Relaxed structures: CdSe/Zn0.1875Mg0.8125Se on Zn0.125Cd0.875Se(001)

Each layer is strained to the substrate's lattice, and an alloy is one quasirandom cell.

Bulk Zn0.1875Mg0.8125Se, strained in its (001) plane (13 Mg, 16 Se and 3 Zn atoms), relaxed in r2SCAN+rVV10:
32
Lattice="8.5659 0 0 0 8.5659 0 0 0 11.2436" pbc="T T T"
Zn 0.001 0 0.697
Mg 4.283 0 0.698
Mg 0.001 4.283 0.707
Mg 4.283 4.284 0.704
Se 2.073 0 2.064
Se 6.494 0 2.063
Se 2.136 4.283 2.126
Se 6.431 4.283 2.126
Mg 2.107 2.119 3.525
Mg 6.458 2.119 3.524
Mg 2.107 6.447 3.525
Mg 6.457 6.448 3.523
Se 4.283 2.133 4.899
Se 4.283 6.433 4.899
Se -0.001 2.141 5.021
Se 8.565 6.422 5.02
Mg 4.283 0 6.321
Zn 0 4.281 6.345
Mg 4.283 4.284 6.321
Zn 0 8.563 6.326
Se 2.081 0 7.673
Se 6.486 0 7.674
Se 2.076 4.283 7.705
Se 6.49 4.283 7.706
Mg 2.109 2.121 9.124
Mg 6.456 2.121 9.125
Mg 2.11 6.446 9.125
Mg 6.456 6.447 9.126
Se 4.283 2.14 10.507
Se 4.283 6.426 10.508
Se 0.001 2.079 10.594
Se 0.001 6.487 10.595

A superlattice of the two layers (24 Cd, 20 Mg, 48 Se and 4 Zn atoms), relaxed in r2SCAN:
96
Lattice="8.5659 0 0 0 8.5659 0 0 0 35.4592" pbc="T T T"
Cd 0 0 0.811
Cd 4.283 0 0.804
Cd 0 4.283 0.808
Cd 4.283 4.283 0.778
Se 2.15 4.283 2.348
Se 6.415 4.283 2.348
Se 2.144 0 2.358
Se 6.422 0 2.358
Cd 2.144 2.144 3.907
Cd 6.422 2.144 3.907
Cd 2.144 6.422 3.907
Cd 6.422 6.422 3.907
Se 0 2.142 5.458
Se 4.283 2.142 5.463
Se 0 6.424 5.458
Se 4.283 6.425 5.463
Cd 0 0.001 7.014
Cd 4.283 0 7.017
Cd 0 4.283 7.013
Cd 4.283 4.283 7.016
Se 2.141 0 8.571
Se 6.425 0 8.571
Se 2.14 4.283 8.567
Se 6.425 4.283 8.567
Cd 2.143 2.144 10.124
Cd 6.423 2.144 10.123
Cd 2.143 6.422 10.124
Cd 6.423 6.422 10.123
Se 0 2.146 11.674
Se 4.283 2.152 11.68
Se 0 6.42 11.674
Se 4.283 6.415 11.68
Cd 0 0 13.219
Cd 4.283 0 13.219
Cd 0 4.283 13.235
Cd 4.283 4.283 13.254
Se 2.142 0 14.768
Se 6.424 0 14.768
Se 2.132 4.283 14.804
Se 6.434 4.283 14.804
Cd 2.129 2.124 16.342
Cd 6.437 2.124 16.343
Cd 2.129 6.442 16.342
Cd 6.438 6.442 16.343
Se 0 2.071 17.922
Se 4.283 2.142 17.885
Se 4.283 6.424 17.885
Se 0 6.495 17.922
Zn 0.001 0 19.288
Mg 4.284 0 19.283
Mg 0 4.283 19.262
Mg 4.283 4.283 19.293
Se 2.073 0 20.652
Se 6.495 0 20.651
Se 2.125 4.283 20.693
Se 6.441 4.283 20.693
Mg 2.103 2.134 22.099
Mg 6.463 2.134 22.098
Mg 2.103 6.431 22.098
Mg 6.463 6.431 22.098
Se 4.283 2.137 23.46
Se 4.283 6.428 23.46
Se 0 2.143 23.583
Se 0 6.42 23.583
Mg 4.283 0 24.867
Zn 0 4.281 24.9
Mg 4.283 4.283 24.874
Zn 0 8.564 24.882
Se 2.083 -0.001 26.223
Se 6.483 -0.001 26.223
Se 2.078 4.283 26.251
Se 6.488 4.283 26.252
Mg 2.098 2.125 27.659
Mg 6.468 2.125 27.66
Mg 2.098 6.44 27.66
Mg 6.468 6.44 27.66
Se 4.283 2.141 29.022
Se 4.283 6.425 29.022
Se 0 2.083 29.14
Se 0 6.483 29.14
Mg 4.283 0 30.448
Zn 0.001 0 30.492
Mg 0 4.283 30.499
Mg 4.283 4.283 30.452
Se 2.093 0 31.838
Se 6.474 0 31.837
Se 2.153 4.283 31.887
Se 6.413 4.283 31.887
Mg 2.13 2.13 33.286
Mg 6.436 2.13 33.286
Mg 2.13 6.436 33.286
Mg 6.436 6.437 33.285
Se 0 2.14 34.708
Se 4.283 2.128 34.684
Se 0 6.426 34.708
Se 4.283 6.438 34.684
